Relaxed point defects in CdMg5S6 (P31m)

Each is one defect in a periodic cell, named by the atoms that it adds and removes. Nearby atoms may have rearranged, and its site needn't be the most stable one. Unless it was free, the lattice is the bulk crystal's, which may come from another functional.

One S vacancy (Cd4Mg20S23, charge +2), relaxed in r2SCAN+rVV10:
47
Lattice="-6.9896 0 6.4953 3.4948 -6.0531 6.4953 0 12.1063 6.4953" pbc="T T T"
S -0.011 0.001 2.512
S 0.001 4.043 2.455
Mg -1.166 2.023 3.211
S 2.231 -3.964 5.64
S -1.182 -2.144 5.633
S -1.13 2.128 5.645
S -1.11 6.019 5.669
S -4.573 0.037 5.91
Mg -3.416 2.184 6.419
Mg -0.022 8.011 6.518
Mg 0.022 4.079 6.56
Cd -3.451 6.095 6.583
Cd -0.539 -0.023 6.652
Mg -4.638 0.009 8.613
S -3.464 -2.061 8.879
S -3.455 2.082 8.877
S -0.012 8.043 8.943
S -0.004 -4.057 9.016
S 0 4.047 8.972
S -3.522 10.097 9.006
S 0.001 0.005 9.052
S -3.484 6.049 9.087
Mg -1.178 -2.039 9.706
Mg 2.345 -0.007 9.747
Mg -1.163 2.063 9.74
Mg -4.655 4.032 9.743
Mg -1.166 10.047 9.666
Mg 2.295 4.009 9.77
Mg -1.142 6.05 9.783
Mg -4.656 8.064 9.763
S -1.206 -1.978 12.138
S -1.164 2.08 12.178
S 2.269 3.894 12.198
S -4.713 3.997 12.178
S -1.098 6.035 12.227
S -4.74 8.08 12.187
Cd 3.335 6.004 12.923
Mg -3.476 9.96 12.918
Mg 0.016 4.049 13.048
Mg -3.275 -2.451 13.14
Cd -3.483 6.077 13.057
Mg -0.026 8.026 13.069
Mg -3.251 2.465 13.178
S -3.499 1.999 15.474
S -3.478 6.026 15.614
Mg -4.691 8.073 16.168
Mg -1.15 6.045 16.34

One S vacancy (Cd4Mg20S23, charge -1, atomic moments summing to 0.3 μB), relaxed in r2SCAN+rVV10:
47
Lattice="-6.9896 0 6.4953 3.4948 -6.0531 6.4953 0 12.1063 6.4953" pbc="T T T"
Cd 0.004 0.249 0.713
S -0.005 4.037 2.409
Mg -1.06 1.864 3.021
S -1.182 2.035 5.548
S 2.253 -3.943 5.633
S -1.26 -2.115 5.743
S -4.704 -0.004 5.728
S -1.079 6.058 5.672
Cd 0.012 -0.042 6.445
Mg -3.484 1.955 6.447
Mg -0.009 3.994 6.451
Mg -0.031 8.132 6.465
S 0.019 -4.081 8.941
S -3.517 -2.01 8.929
S -3.557 1.921 8.926
S -0.007 3.997 8.923
S -0.017 8.057 8.91
S 0 -0.004 9.026
S -3.504 6.036 9.023
S -3.376 10.137 8.99
Mg -1.174 -2.056 9.698
Mg -4.937 -0.11 9.694
Mg 2.358 0.003 9.712
Mg -1.226 2.003 9.735
Mg -4.674 3.976 9.681
Mg -1.145 6.042 9.707
Mg -4.613 8.127 9.712
Mg 2.317 4.055 9.825
Mg -0.95 10.197 9.783
S -4.701 3.964 12.141
S -1.194 -2.108 12.159
S -4.559 0.042 12.169
S -1.17 2.122 12.195
S -1.097 6.031 12.159
S -4.714 8.125 12.156
S 2.379 4.131 12.271
Mg -3.519 -2.03 12.934
Cd -0.006 -0.016 12.954
Mg -3.478 2.045 13.003
Mg 0.085 4.072 13.023
Cd -3.502 6.049 12.976
Mg 0.004 8.055 12.977
Mg -3.561 10.112 12.981
S -3.475 2.059 15.461
S -3.501 6.051 15.514
Mg -4.691 8.095 16.213
Mg -1.166 6.037 16.28

One S vacancy (Cd4Mg20S23, charge -3, atomic moments summing to 0.3 μB), relaxed in r2SCAN+rVV10:
47
Lattice="-6.9896 0 6.4953 3.4948 -6.0531 6.4953 0 12.1063 6.4953" pbc="T T T"
Cd -0.024 0.102 0.868
S 0.002 4.079 2.468
Mg -0.85 1.806 3.173
Cd 0.019 -0.123 5.137
S 2.252 -3.972 5.684
S -4.669 -0.016 5.722
S -1.251 2.169 5.677
S -1.097 6.065 5.676
S -1.383 -2.327 5.79
Mg -3.491 1.949 6.49
Mg -0.008 4.023 6.484
Mg -0.074 8.115 6.487
Mg 0.022 -4.076 6.568
Mg -3.598 -1.997 6.561
S -3.423 2.047 8.947
S 0.026 4.057 8.945
S -0.041 8.064 8.936
S 0.118 -4.081 9.014
S -3.603 -1.92 9.004
S -0.009 -0.025 8.975
S -3.512 6.034 9.038
S -3.515 10.083 8.968
Mg -1.166 -2.02 9.672
Mg 2.27 0.008 9.684
Mg -4.912 0.171 9.728
Mg -1.103 1.969 9.701
Mg -4.69 3.964 9.729
Mg -1.156 6.052 9.743
Mg -1.109 10.204 9.748
Mg 2.342 4.079 9.781
Mg -4.666 8.086 9.756
S -1.215 -2.148 12.16
S -4.364 0.018 12.222
S -1.143 2.11 12.185
S -4.677 3.987 12.195
S 2.328 4.035 12.181
S -1.085 6.003 12.189
S -4.762 8.112 12.197
Cd -0.036 -0.062 12.932
Mg -3.511 -2.068 13.005
Mg -3.443 2.039 13.015
Mg 0.088 4.038 13.016
Cd -3.48 6.085 13.014
S -3.491 2.062 15.466
S -3.485 6.122 15.55
Mg -1.121 6.073 16.304
Mg -4.72 8.157 16.278

One interstitial S atom (Cd4Mg20S25, charge -2), relaxed in r2SCAN+rVV10:
49
Lattice="-6.9896 0 6.4953 3.4948 -6.0531 6.4953 0 12.1063 6.4953" pbc="T T T"
Cd 0.043 0.074 0.184
S -0.173 4.488 2.587
S -0.218 -0.377 2.755
Mg -0.914 2.075 3.067
S 2.238 -3.968 5.603
S -4.557 -0.046 5.602
S -1.273 2.1 5.587
S -1.233 -2.136 5.834
S -1.107 6.139 5.776
Cd 0.042 0.073 6.348
Mg -0.032 4.012 6.387
Cd -3.518 6.012 6.548
Mg -0.016 8.14 6.55
Mg -3.632 2.036 6.66
S -5.812 2.043 8.055
S 0.121 -4.006 8.916
S -3.53 -1.899 8.916
S 0.033 0.056 8.944
S 0.158 4.105 8.873
S -0.029 7.969 8.973
S -3.569 10.012 8.974
S -3.017 2.091 9.082
S -3.539 5.974 9.092
Mg -4.784 3.821 9.536
Mg -1.144 -1.98 9.61
Mg -4.739 0.245 9.561
Mg 2.429 4.21 9.729
Mg -1.174 5.948 9.714
Mg -4.746 8.01 9.713
Mg 2.242 0.319 9.842
Mg -0.846 2.1 9.844
Mg -1.329 9.805 9.915
S -1.164 -2.016 12.041
S -4.537 -0.052 12.081
S -4.729 3.915 12.063
S 2.331 4.039 12.169
S -1.101 6.011 12.174
S -4.73 8.106 12.172
S -1.121 2.112 12.272
Mg -3.499 1.978 12.883
Cd -3.543 5.97 12.926
Mg 0.068 4.057 13.046
Mg 0.019 8.032 12.997
Mg -3.539 10.085 12.996
Mg -3.409 -2.127 13.156
S -3.513 2.193 15.368
S -3.408 6.204 15.47
Mg -1.043 6.105 16.193
Mg -4.677 8.202 16.193

One interstitial Mg atom (Cd4Mg21S24, charge +1, atomic moments summing to 0.5 μB), loosely relaxed in r2SCAN+rVV10:
49
Lattice="-6.9896 0 6.4953 3.4948 -6.0531 6.4953 0 12.1063 6.4953" pbc="T T T"
S 0.064 3.955 2.343
S 0.025 0.076 2.371
Mg -1.207 2.012 3.231
S -1.232 -2.1 5.643
S -0.968 2.092 5.63
S -1.112 5.911 5.668
S 2.379 -3.779 5.822
S -4.501 0.184 5.821
Mg -3.17 2.127 6.401
Mg 0.105 4.048 6.539
Cd -3.488 6.097 6.525
Mg 0.041 -3.984 6.554
Mg -3.5 -1.941 6.553
Cd -0.07 -0.091 6.564
Mg 0.002 7.9 6.559
Mg -5.983 1.779 7.264
S -3.625 2.049 8.837
S -0.03 -4.017 9.009
S -3.492 -2.019 9.008
S -0.086 4.029 8.951
S 0.034 8.081 9.001
S -3.532 10.137 8.999
S -0.029 -0.02 9.099
S -3.476 6.116 9.066
Mg -4.671 -0.024 9.726
Mg 2.345 -0.043 9.736
Mg -1.237 2.025 9.734
Mg 2.227 3.89 9.731
Mg -1.174 10.106 9.668
Mg -1.198 -2.042 9.818
Mg -4.635 4.111 9.785
Mg -1.14 6.083 9.798
Mg -4.674 8.121 9.797
S -4.722 0.227 12.124
S 1.942 3.393 12.094
S -1.343 2.009 12.163
S -4.62 4.139 12.214
S -1.03 6.091 12.242
S -4.722 8.222 12.24
S -1.257 -2.145 12.299
Cd 3.184 5.561 12.439
Mg -3.587 -1.659 12.899
Mg -3.565 2.133 13.034
Mg -0.174 3.966 13.053
Cd -3.423 6.208 13.109
S -3.485 1.956 15.446
S -3.543 5.998 15.679
Mg -1.176 6.081 16.339
Mg -4.655 8.09 16.341

S in place of one Mg atom (Cd4Mg19S25, charge +2), loosely relaxed in r2SCAN+rVV10:
48
Lattice="-6.9896 0 6.4953 3.4948 -6.0531 6.4953 0 12.1063 6.4953" pbc="T T T"
S -0.069 4.008 2.242
S 0.008 -0.013 2.579
Mg -1.249 1.939 3.224
S -1.189 2.151 5.635
S -1.065 6.043 5.623
S -1.213 -2.065 5.653
S -4.544 -0.006 5.653
S 2.449 -3.708 5.853
Mg -0.116 -3.986 6.545
Mg 0.021 4.07 6.533
Cd -3.445 6.075 6.5
Mg -0.01 8.064 6.495
Cd -0.195 0.034 6.555
Mg -3.428 1.935 6.552
S -0.022 -4.042 8.939
S -3.465 -1.978 8.938
S -3.508 10.078 8.942
S -3.494 1.973 8.981
S -0.007 4.039 8.956
S -3.487 6.065 9.038
S 0.021 8.075 8.964
S -0.039 0.001 9.067
Mg -1.165 -2.047 9.739
Mg -4.642 -0.025 9.749
Mg 2.287 0.111 9.697
Mg -4.581 4.019 9.678
Mg 2.305 4.025 9.742
Mg -1.14 6.056 9.743
Mg -1.206 10.049 9.706
Mg -1.171 2.055 9.764
Mg -4.668 8.089 9.752
S -4.721 3.938 12.113
S -1.057 -2.154 12.199
S -1.206 2.064 12.194
S 2.285 3.999 12.195
S -1.053 6.077 12.188
S -4.703 8.115 12.204
S -4.734 -0.049 12.275
S -3.536 -2.009 12.997
Mg -3.477 2.041 13.006
Mg -0.015 4.031 13.005
Cd -3.492 6.016 12.973
Mg -3.493 10.063 12.968
Cd -6.831 11.932 13.077
S -3.487 2.043 15.429
S -3.51 6.057 15.556
Mg -4.632 8.128 16.051
Mg -1.16 6.025 16.195

S in place of one Mg atom (Cd4Mg19S25, charge +4), loosely relaxed in r2SCAN+rVV10:
48
Lattice="-6.9896 0 6.4953 3.4948 -6.0531 6.4953 0 12.1063 6.4953" pbc="T T T"
S 0.033 -0.01 2.631
Mg -1.256 1.912 3.232
S -1.165 -2.07 5.641
S -4.549 0.02 5.648
S -1.261 2.194 5.642
S -1.128 5.967 5.597
S 2.546 -3.675 5.82
Mg -0.036 8.01 6.462
Mg -0.135 -3.98 6.612
Cd -0.408 0.053 6.61
Mg -3.511 1.954 6.564
Mg 0.013 4.059 6.581
Cd -3.343 6.358 6.667
S -3.499 -2.01 8.841
S -0.036 8.046 8.919
S -0.034 -4.002 9.016
S -3.49 1.966 8.972
S -0.002 4.043 8.977
S -3.507 10.069 8.991
S -0.071 -0.006 9.08
S -3.475 6.063 9.114
Mg -1.261 -2.032 9.639
Mg -4.608 -0.066 9.64
Mg 2.244 0.15 9.692
Mg -4.493 4.003 9.741
Mg -1.194 10.03 9.689
Mg -1.164 2.084 9.758
Mg 2.296 4.024 9.774
Mg -1.11 6.046 9.8
Mg -4.662 8.092 9.827
S -4.75 3.848 12.133
S -1.187 2.132 12.18
S 2.276 3.962 12.217
S -1.038 6.1 12.233
S -4.708 8.055 12.261
S -1.549 -1.976 12.359
S -4.446 -0.322 12.365
Mg -3.487 10.045 12.861
S -3.514 -2.03 12.976
Cd -3.478 5.947 12.974
Mg -3.37 2.128 13.113
Mg 0.004 4.083 13.061
Cd -6.78 11.79 13.135
S -3.498 -2.011 15.083
S -3.477 2.033 15.488
S -3.503 6.007 15.542
Mg -4.674 8.061 15.763
Mg -1.174 6.017 16.189

S in place of one Mg atom (Cd4Mg19S25, charge -2), loosely relaxed in r2SCAN+rVV10:
48
Lattice="-6.9896 0 6.4953 3.4948 -6.0531 6.4953 0 12.1063 6.4953" pbc="T T T"
S 0.009 -0.034 2.495
S 0.018 4.056 2.456
Mg -1.011 1.977 3.266
S 2.23 -3.887 5.646
S -1.304 -1.969 5.642
S -4.634 0.135 5.596
S -1.204 2.115 5.707
S -1.095 6.089 5.691
Cd 3.467 -5.947 6.506
Mg -0.066 -3.887 6.487
Cd 0.075 0.008 6.462
Mg -0.016 4.058 6.521
Mg -0.044 8.13 6.544
Mg -3.624 -1.867 6.61
Mg -3.489 2.047 6.604
Cd -3.494 6.127 6.561
S -2.756 -2.785 8.76
S 0.186 -4.056 8.92
S -4.59 -1.515 8.883
S -3.472 2.083 8.974
S -0.047 4.059 8.976
S -0.167 8.023 8.968
S -3.576 10.177 8.96
S 0.05 0.073 9.072
S -3.569 6.111 9.112
Mg 2.394 0.029 9.714
Mg -4.651 3.984 9.739
Mg -1.212 10.145 9.698
Mg -1.247 2.046 9.754
Mg 2.256 4.002 9.774
Mg -1.235 6.035 9.8
Mg -4.693 8.177 9.776
Mg -0.836 -2.015 9.886
S -4.57 0.058 12.218
S -1.207 2.152 12.22
S -4.71 4.031 12.213
S 2.246 4.017 12.211
S -1.154 6.135 12.248
S -4.756 8.224 12.206
S -1.173 -2.021 12.272
Mg -3.536 -1.933 12.971
Mg -3.535 2.027 12.989
Mg -0.036 4.116 13.029
Cd -3.577 6.14 13.068
S -3.494 2.07 15.46
S -3.633 6.03 15.598
Mg -1.238 6.194 16.171
Mg -4.789 8.237 16.179

S in place of one Mg atom (Cd4Mg19S25, charge -4), loosely relaxed in r2SCAN+rVV10:
48
Lattice="-6.9896 0 6.4953 3.4948 -6.0531 6.4953 0 12.1063 6.4953" pbc="T T T"
S 0.107 -0.034 2.693
Mg -1.095 2.168 2.855
S 0.107 4.279 3.26
S -1.282 1.941 5.565
S -1.119 -2.174 5.734
S -4.629 -0.015 5.727
S -1.215 6.157 5.754
Mg -0.053 4.016 5.874
Cd 0.105 0 6.423
Mg -0.011 8.086 6.388
Cd 3.363 -5.79 6.502
Mg 0.365 -4.104 6.471
Mg -3.405 -1.957 6.54
Mg -3.524 2.067 6.464
Cd -3.573 6.053 6.641
S 2.642 -3.447 6.962
S -0.061 8.257 8.733
S -0.002 4.095 8.753
S -0.084 -3.988 9.006
S -3.446 -1.942 8.988
S -0.021 0.064 9.042
S -3.453 2.042 8.952
S -3.455 10.13 9.011
S -3.335 6.149 9.193
Mg -1.12 2.153 9.716
Mg 2.305 0.202 9.795
Mg -4.525 4.087 9.791
Mg -4.652 8.125 9.77
Mg -1.127 10.126 9.795
Mg -1.126 -1.989 9.887
Mg -4.589 0.055 9.937
Mg 2.173 4.47 9.889
Mg -0.739 6.182 9.897
S 1.481 6.747 11.097
S -1.181 2.141 12.215
S -4.615 3.878 12.241
S -4.674 8.207 12.218
S -1.184 -2.021 12.276
S -4.48 0.024 12.328
S 2.297 3.942 12.27
S -1.234 6.041 12.309
Cd -3.587 6.014 12.886
Mg 0.015 4.104 13.038
Mg -3.453 1.994 13.141
S -3.306 6.091 15.35
S -3.499 2.232 15.584
Mg -4.664 8.09 15.893
Mg -1.096 6.107 16.273

S in place of one Mg atom (Cd4Mg19S25, charge +3, atomic moments summing to 0.7 μB), loosely relaxed in r2SCAN+rVV10:
48
Lattice="-6.9896 0 6.4953 3.4948 -6.0531 6.4953 0 12.1063 6.4953" pbc="T T T"
S 0.005 0.011 2.58
S 0.001 4.043 2.683
Mg -1.217 1.972 3.295
S 2.512 -3.704 5.587
S -1.166 -2.077 5.635
S -4.561 0.036 5.635
S -1.26 2.155 5.719
S -1.163 5.998 5.718
Mg -0.025 -3.975 6.541
Mg -0.045 8.044 6.493
Cd -0.296 0.019 6.599
Mg -3.541 1.989 6.561
Mg 0.007 4.055 6.597
Cd -3.457 6.249 6.673
S -3.489 -1.996 8.79
S -0.02 8.062 8.943
S 0.012 -4.015 8.958
S -3.502 2.008 8.971
S -0.002 4.041 9.004
S -3.514 10.06 8.982
S -0.027 0.005 9.078
S -3.492 6.034 9.143
Mg -1.227 -2.037 9.549
Mg -4.623 -0.045 9.567
Mg -1.191 10.056 9.679
Mg 2.289 0.077 9.794
Mg -1.174 2.066 9.754
Mg -4.585 3.997 9.832
Mg 2.308 4.015 9.756
Mg -1.12 6.051 9.785
Mg -4.675 8.074 9.812
S -1.526 -2.008 12.165
S -4.457 -0.306 12.18
S -1.207 2.104 12.19
S -4.715 3.85 12.245
S 2.281 3.992 12.209
S -1.023 6.103 12.224
S -4.721 8.057 12.249
S -3.513 -2.043 12.827
Mg -3.498 10.055 12.83
Mg -0.003 4.06 13.042
Cd -3.456 5.974 12.991
Mg -3.405 2.019 13.115
Cd -6.848 11.93 13.063
S -3.492 2 15.505
S -3.495 6.025 15.554
Mg -4.653 8.095 15.847
Mg -1.152 6.04 16.17

S in place of one Mg atom (Cd4Mg19S25, charge -1, atomic moments summing to 0.6 μB), relaxed in r2SCAN+rVV10:
48
Lattice="-6.9896 0 6.4953 3.4948 -6.0531 6.4953 0 12.1063 6.4953" pbc="T T T"
S -0.134 0.009 2.522
S 0.011 4.073 2.466
Mg -1.116 2.063 3.282
S -4.61 0.108 5.646
S 2.263 -3.903 5.705
S -1.251 -2.018 5.677
S -1.201 2.111 5.718
S -1.09 6.086 5.676
Cd 0.105 0.012 6.422
Cd 3.481 -5.991 6.509
Mg -0.03 -3.941 6.511
Mg -0.002 4.064 6.506
Mg -0.032 8.113 6.506
Mg -3.547 -1.875 6.551
Mg -3.473 2.047 6.628
Cd -3.477 6.135 6.569
S -3.015 -2.479 8.895
S -0.108 8.045 8.945
S -3.56 10.135 8.949
S 0.062 -4.004 8.957
S -4.88 -1.373 9.025
S 0.066 0.074 9.024
S -3.485 2.003 8.998
S -0.021 4.067 8.956
S -3.543 6.086 9.115
Mg 2.398 0.058 9.712
Mg -1.224 2.053 9.719
Mg -4.642 3.954 9.724
Mg 2.294 4.022 9.727
Mg -1.233 10.099 9.735
Mg -1.202 6.038 9.779
Mg -4.696 8.141 9.768
Mg -0.861 -1.957 9.91
S -4.549 -0.001 12.094
S -1.182 2.133 12.184
S -4.701 4.015 12.195
S 2.273 4.01 12.177
S -1.117 6.119 12.226
S -4.722 8.233 12.222
S -1.158 -2.029 12.291
Mg -3.514 1.998 12.911
Mg -3.506 -1.94 12.999
Mg -0.013 4.09 13.006
Cd -3.543 6.111 13.022
S -3.482 2.068 15.395
S -3.565 6.076 15.573
Mg -1.189 6.128 16.209
Mg -4.786 8.136 16.278

S in place of one Mg atom (Cd4Mg19S25, charge -3, atomic moments summing to 0.7 μB), loosely relaxed in r2SCAN+rVV10:
48
Lattice="-6.9896 0 6.4953 3.4948 -6.0531 6.4953 0 12.1063 6.4953" pbc="T T T"
S 0.066 -0.085 2.674
Mg -1.182 2.06 2.993
S 0.065 4.179 3.149
S -1.265 1.958 5.595
S -1.147 -2.119 5.738
S -4.611 0.009 5.726
S -1.16 6.158 5.71
Mg -0.027 4.018 5.915
Cd 0.118 0.013 6.448
Mg -0.011 8.111 6.417
Mg -3.43 -1.952 6.534
Mg -3.515 2.091 6.457
Mg 0.272 -3.947 6.617
S 2.657 -3.29 7.104
S 0.014 4.088 8.767
S -0.027 8.141 8.804
S -3.457 2.034 8.932
S -3.453 -1.929 8.968
S -0.015 0.045 9.046
S -3.465 10.126 8.981
S -0.149 -4.021 9.066
S -3.387 6.129 9.122
Mg -1.127 2.128 9.696
Mg -4.559 4.063 9.733
Mg 2.319 0.138 9.75
Mg 2.256 4.181 9.774
Mg -0.951 6.106 9.805
Mg -4.642 8.121 9.759
Mg -1.143 10.047 9.795
Mg -1.161 -1.974 9.91
Mg -4.605 0.058 9.897
S 1.726 7.144 11.46
S -1.159 2.168 12.177
S -4.601 3.932 12.191
S 2.318 3.977 12.202
S -1.147 6.106 12.25
S -4.671 8.204 12.207
S -1.213 -2.014 12.294
S -4.494 0.03 12.277
Cd -3.509 6.037 12.893
Cd -0.048 0.018 13.04
Mg -3.446 2.004 13.037
Mg 0.044 4.127 12.999
Cd -3.505 -5.771 13.096
S -3.431 6.044 15.393
S -3.467 2.139 15.497
Mg -4.633 8.12 15.944
Mg -1.184 6.053 16.277

S in place of one Cd atom (Cd3Mg20S25, charge +2), relaxed in r2SCAN+rVV10:
48
Lattice="-6.9896 0 6.4953 3.4948 -6.0531 6.4953 0 12.1063 6.4953" pbc="T T T"
S -0.033 -0.048 2.125
S 0.007 4.076 2.425
Mg -1.243 2.159 3.149
S -1.15 -2.002 5.627
S -1.19 2.064 5.583
S -1.1 6.114 5.706
S 2.185 -4.01 5.793
S -4.546 -0.108 5.789
Mg -3.458 2.031 6.487
Mg -0.025 4.042 6.48
Cd -3.512 6.028 6.521
Cd 0.036 0.063 6.55
Mg 0.113 8.006 6.574
S -3.463 2.044 8.92
S -0.054 -4.059 8.973
S -3.489 -2.08 8.973
S 0.011 4.031 8.952
S 0.018 8.046 8.98
S -3.526 10.085 8.975
S -0.004 -0.008 9.064
S -3.503 6.038 9.056
Mg -4.5 0.002 9.639
Mg 2.338 4.046 9.603
Mg -1.172 6.021 9.725
Mg -4.686 8.047 9.728
Mg -1.246 9.951 9.707
Mg -1.172 -2.029 9.768
Mg 2.341 0.018 9.756
Mg -1.155 2.035 9.753
Mg -4.67 4.016 9.75
S -4.611 -0.01 12.074
S -1.216 -2.11 12.194
S -1.153 2.103 12.198
S -4.717 3.938 12.199
S -1.13 6.069 12.172
S -4.665 8.115 12.174
S 2.434 4.228 12.357
Mg -3.495 -1.983 12.985
Mg -3.483 1.992 12.972
Cd -3.527 6.001 13.004
S 3.452 6.001 12.987
Mg -0.141 8.083 13.041
Mg -3.409 9.978 13.038
Mg -0.12 4.097 13.067
S -3.505 2.023 15.444
S -3.477 6.071 15.587
Mg -1.156 6.032 16.29
Mg -4.675 8.059 16.283

S in place of one Cd atom (Cd3Mg20S25, charge +1, atomic moments summing to 0.6 μB), relaxed in r2SCAN+rVV10:
48
Lattice="-6.9896 0 6.4953 3.4948 -6.0531 6.4953 0 12.1063 6.4953" pbc="T T T"
S -0.092 -0.162 2.293
S 0.019 4.064 2.409
Mg -1.222 2.106 3.124
S -1.153 2.093 5.572
S 2.253 -3.86 5.713
S -1.172 -2.028 5.65
S -4.485 0.017 5.718
S -1.088 6.077 5.692
Mg -3.445 2.06 6.45
Mg -0.016 -3.996 6.485
Mg -3.455 -2.008 6.484
Cd 0.025 0.041 6.5
Mg 0.011 4.035 6.486
Cd -3.494 6.054 6.516
Mg 0.114 7.96 6.588
S -0.226 11.81 6.668
S -0.03 -4.04 8.923
S -3.479 -2.048 8.923
S -3.474 2.05 8.903
S 0.004 0.001 9.032
S 0.021 4.017 8.961
S 0.027 8.013 8.992
S -3.558 10.08 8.988
S -3.494 6.05 9.056
Mg -4.55 -0.005 9.61
Mg -1.168 -2.028 9.726
Mg 2.341 -0.007 9.74
Mg -1.172 2.022 9.738
Mg -4.666 4.021 9.739
Mg 2.337 4.04 9.697
Mg -1.16 6.008 9.747
Mg -4.7 8.051 9.746
Mg -1.277 9.895 9.75
S -4.603 0.048 12.061
S -1.184 -2.052 12.161
S -1.187 2.094 12.184
S -4.685 3.995 12.191
S -1.092 6.08 12.186
S -4.666 8.143 12.186
S 2.313 3.998 12.438
Mg -3.477 -1.945 12.947
Mg -3.504 2.027 12.978
Cd -3.487 6.057 13.036
Mg -0.146 4.071 13.079
S -3.518 2.022 15.454
S -3.49 6.057 15.6
Mg -1.147 6.074 16.299
Mg -4.645 8.094 16.293

Mg in place of one S atom (Cd4Mg21S23, charge +2), relaxed in r2SCAN+rVV10:
48
Lattice="-6.9896 0 6.4953 3.4948 -6.0531 6.4953 0 12.1063 6.4953" pbc="T T T"
Cd 0.067 0.118 0.737
Mg -1.135 2.149 3.084
S -1.174 -2.028 5.491
S -1.155 2.083 5.535
S -0.979 6.157 5.726
S 2.422 -3.985 5.839
S -4.666 0.108 5.838
Mg 0.054 4.037 6.389
Mg 0.122 -3.921 6.528
Mg -3.46 -1.852 6.528
Cd 0.066 0.119 6.54
Mg -3.433 2.113 6.454
Mg 0.077 8.21 6.503
S -3.427 2.141 8.907
S 0.114 3.937 8.855
S -6.916 4.151 8.908
S -0.001 -4.038 8.954
S -3.497 -2.018 8.954
S -0.01 -0.019 9.046
S -0.019 8.192 9.028
S -3.381 10.13 9.033
S -3.354 6.299 9.099
Mg -0.894 10.555 9.448
Mg -0.943 5.915 9.532
Mg -4.893 8.195 9.529
Mg -4.555 0.094 9.583
Mg -4.584 4.164 9.67
Mg -1.17 -2.026 9.793
Mg 2.335 0.027 9.766
Mg -1.139 2.036 9.766
Mg 2.36 4.085 9.841
Mg -2.261 8.191 10.729
S -4.612 0.044 12.031
S -1.098 6.245 12.046
S -4.528 8.226 12.044
S -4.65 4.054 12.095
S -1.12 -1.933 12.233
S -1.168 2.232 12.22
S 2.403 4.169 12.31
Mg -3.519 2.066 12.885
Mg -3.448 -1.916 12.95
Cd 0.094 0.164 12.966
Mg 0.078 4.173 13.004
Cd -3.5 6.042 13.072
S -3.64 2.064 15.35
S -3.471 6.097 15.573
Mg -1.153 6.094 16.382
Mg -4.63 8.103 16.384

Mg in place of one S atom (Cd4Mg21S23, charge +4), relaxed in r2SCAN+rVV10:
48
Lattice="-6.9896 0 6.4953 3.4948 -6.0531 6.4953 0 12.1063 6.4953" pbc="T T T"
S 0.088 3.884 2.595
S 0.111 0.119 2.69
Mg -1.488 1.977 3.104
S -1.157 -2.198 5.644
S -1.019 2.01 5.592
S 2.254 -4 5.75
S -1.019 5.975 5.693
S -4.509 -0.031 5.945
Mg -3.36 2.112 6.449
Cd -3.367 6.105 6.52
Mg 0.044 4.041 6.604
Mg 0.031 7.968 6.597
Cd -0.525 -0.156 6.766
Mg -4.571 -0.139 8.475
S -3.447 -2.148 8.905
S -0.228 -4.091 8.979
S -3.582 2.036 9.011
S -0.009 3.972 8.989
S -3.322 6.245 9.021
S 0.069 8.067 9.009
S 0.015 -0.02 9.137
S -3.457 10.146 9.055
Mg -4.454 4.325 9.629
Mg -1.111 10.048 9.713
Mg -1.213 -2.028 9.801
Mg 2.386 -0.061 9.792
Mg -1.183 2.03 9.813
Mg -1.027 6.05 9.79
Mg -4.616 8.131 9.793
Mg 2.263 3.89 9.872
Mg -5.797 1.997 10.562
S -4.731 3.736 12.045
S -1.125 -2.03 12.238
S -1.11 2.075 12.215
S -1.105 5.924 12.223
S -4.716 7.968 12.2
S 2.343 3.878 12.308
Cd 3.403 5.996 12.936
Mg -3.428 9.824 12.941
Mg -0.063 7.941 13.032
Mg 0.079 4.015 13.111
Cd -3.427 6.06 13.121
Mg -3.204 -2.519 13.219
Mg -3.141 2.476 13.283
S -3.465 1.939 15.534
S -3.544 5.897 15.638
Mg -4.643 8.003 16.256
Mg -1.227 5.974 16.366

Mg in place of one S atom (Cd4Mg21S23, charge -2, atomic moments summing to 0.6 μB), loosely relaxed in r2SCAN+rVV10:
48
Lattice="-6.9896 0 6.4953 3.4948 -6.0531 6.4953 0 12.1063 6.4953" pbc="T T T"
S 0.005 -0.06 2.499
S 0.107 3.825 2.734
Mg -1.149 1.892 3.386
S -1.113 5.982 5.489
S 2.321 -4.011 5.701
S -1.254 -2.057 5.729
S -4.589 0.002 5.711
S -1.237 1.994 5.806
Mg -0.018 4.029 6.414
Mg -0.069 7.939 6.396
Mg -3.506 2.017 6.541
Mg 0.068 -3.914 6.561
Mg -0.187 -0.033 6.739
S -3.541 -2.002 8.916
Mg 2.31 -0.082 8.886
S -3.444 2.078 8.935
S -0.007 4.055 8.917
S -0.01 8.046 8.892
S 0.022 -4.011 9.011
S -3.452 10.132 8.997
S -3.49 6.047 9.05
S -0.196 -0.016 9.21
Mg 2.303 4.055 9.731
Mg -1.146 6.054 9.741
Mg -1.285 -2.06 9.832
Mg -1.193 2.076 9.822
Mg -4.619 8.099 9.757
Mg -1.121 10.057 9.776
Mg -4.632 0.097 9.855
Mg -4.585 3.986 9.88
S 2.274 3.906 12.163
S -1.018 6.149 12.203
S -4.729 8.149 12.189
S -1.217 -2.129 12.256
S -1.122 2.186 12.262
S -4.628 4.088 12.314
Cd -4.697 -0.052 12.471
Cd 0.044 -0.011 12.928
Mg 0.047 4.125 13.049
Cd 3.466 5.978 12.967
Mg -3.535 10.078 13.004
Mg -3.414 2.136 13.095
Cd -3.423 6.16 13.055
Mg -3.434 -2.18 13.283
S -3.421 2.122 15.554
S -3.486 6.116 15.612
Mg -1.134 6.081 16.267
Mg -4.696 8.153 16.253
